Relaxed structures: P4/mbm Nb3Si2(110) on I4/mmm Bi2O2Te(103)

3 cells of Nb3Si2(110) on 3 of Bi2O2Te(103), with [001] along [3-3-1]; the film is strained by +4.3% and +0.0% in the plane and −1.3% along its normal. The learned potential PET-MAD placed the film on the substrate, for up to three pairs of terminations. DFT then relaxed up to 6 Å on each side of the interface, with the rest of the substrate held and the rest of the film rigid, and the same atoms of each slab alone.

The strained slab of P4/mbm Nb3Si2(110) alone (54 Nb and 36 Si atoms), relaxed in r2SCAN+rVV10:
90
Lattice="-5.9695 -8.714 0 5.9695 -8.714 0 0 0 26.88" pbc="T T F"
Si -4.599 -7.719 6.51
Si -2.609 -4.814 6.51
Si -0.619 -1.909 6.51
Nb 0.796 -13.862 6.773
Nb 2.786 -10.957 6.773
Nb 4.776 -8.053 6.773
Si -1.713 -14.236 7.469
Si 0.277 -11.332 7.469
Si 2.266 -8.427 7.469
Nb -4.655 -9.862 8.106
Nb -2.665 -6.958 8.106
Nb -0.675 -4.053 8.106
Nb -1.67 -9.88 8.677
Nb 0.32 -6.976 8.677
Nb 2.31 -4.071 8.677
Nb 0.298 -15.665 8.83
Nb 2.288 -12.76 8.83
Nb 4.277 -9.855 8.83
Nb -0.818 -12.689 9.473
Nb 1.171 -9.784 9.473
Nb 3.161 -6.88 9.473
Si -3.671 -8.412 9.908
Si -1.682 -5.507 9.908
Si 0.308 -2.603 9.908
Si -0.757 -14.912 11.088
Nb 1.865 -14.645 11.134
Si 1.233 -12.007 11.088
Nb 3.855 -11.74 11.134
Nb -3.354 -10.816 11.13
Si -0.774 -10.525 11.086
Si 3.223 -9.102 11.088
Nb 5.845 -8.836 11.134
Nb -1.364 -7.911 11.13
Si 1.216 -7.621 11.086
Nb 0.626 -5.007 11.13
Si 3.206 -4.716 11.086
Si -3.733 -8.371 12.289
Si -1.744 -5.466 12.289
Si 0.246 -2.562 12.289
Nb -0.75 -12.728 12.7
Nb 1.24 -9.824 12.7
Nb 3.229 -6.919 12.7
Nb 0.246 -15.632 13.44
Nb 2.236 -12.727 13.44
Nb -1.742 -9.821 13.44
Nb 4.225 -9.823 13.44
Nb 0.248 -6.917 13.44
Nb 2.238 -4.012 13.44
Nb -4.729 -9.822 14.182
Nb -2.739 -6.918 14.182
Nb -0.749 -4.013 14.182
Si -1.743 -14.181 14.593
Si 0.247 -11.276 14.593
Si 2.236 -8.371 14.593
Nb 0.624 -13.726 15.729
Nb 2.613 -10.822 15.729
Nb 4.603 -7.917 15.729
Nb -2.148 -11.717 15.758
Si -2.728 -9.111 15.799
Nb -0.158 -8.812 15.758
Si -4.718 -7.646 15.766
Si -0.738 -6.206 15.799
Nb 1.832 -5.908 15.758
Si -2.728 -4.741 15.766
Si 1.252 -3.301 15.799
Si -0.738 -1.837 15.766
Si -1.79 -14.162 16.952
Si 0.2 -11.258 16.952
Si 2.189 -8.353 16.952
Nb -4.703 -9.827 17.375
Nb -2.713 -6.923 17.375
Nb -0.724 -4.018 17.375
Nb 0.223 -15.616 18.039
Nb 2.212 -12.711 18.039
Nb 4.202 -9.806 18.039
Nb -1.78 -9.825 18.156
Nb 0.21 -6.921 18.156
Nb 2.2 -4.016 18.156
Nb -0.78 -12.734 18.763
Nb 1.21 -9.829 18.763
Nb 3.2 -6.925 18.763
Si -3.744 -8.318 19.366
Si -1.754 -5.414 19.366
Si 0.235 -2.509 19.366
Nb 1.689 -14.49 20.114
Nb 3.679 -11.585 20.114
Nb 5.668 -8.681 20.114
Si -0.871 -14.835 20.347
Si 1.118 -11.931 20.347
Si 3.108 -9.026 20.347
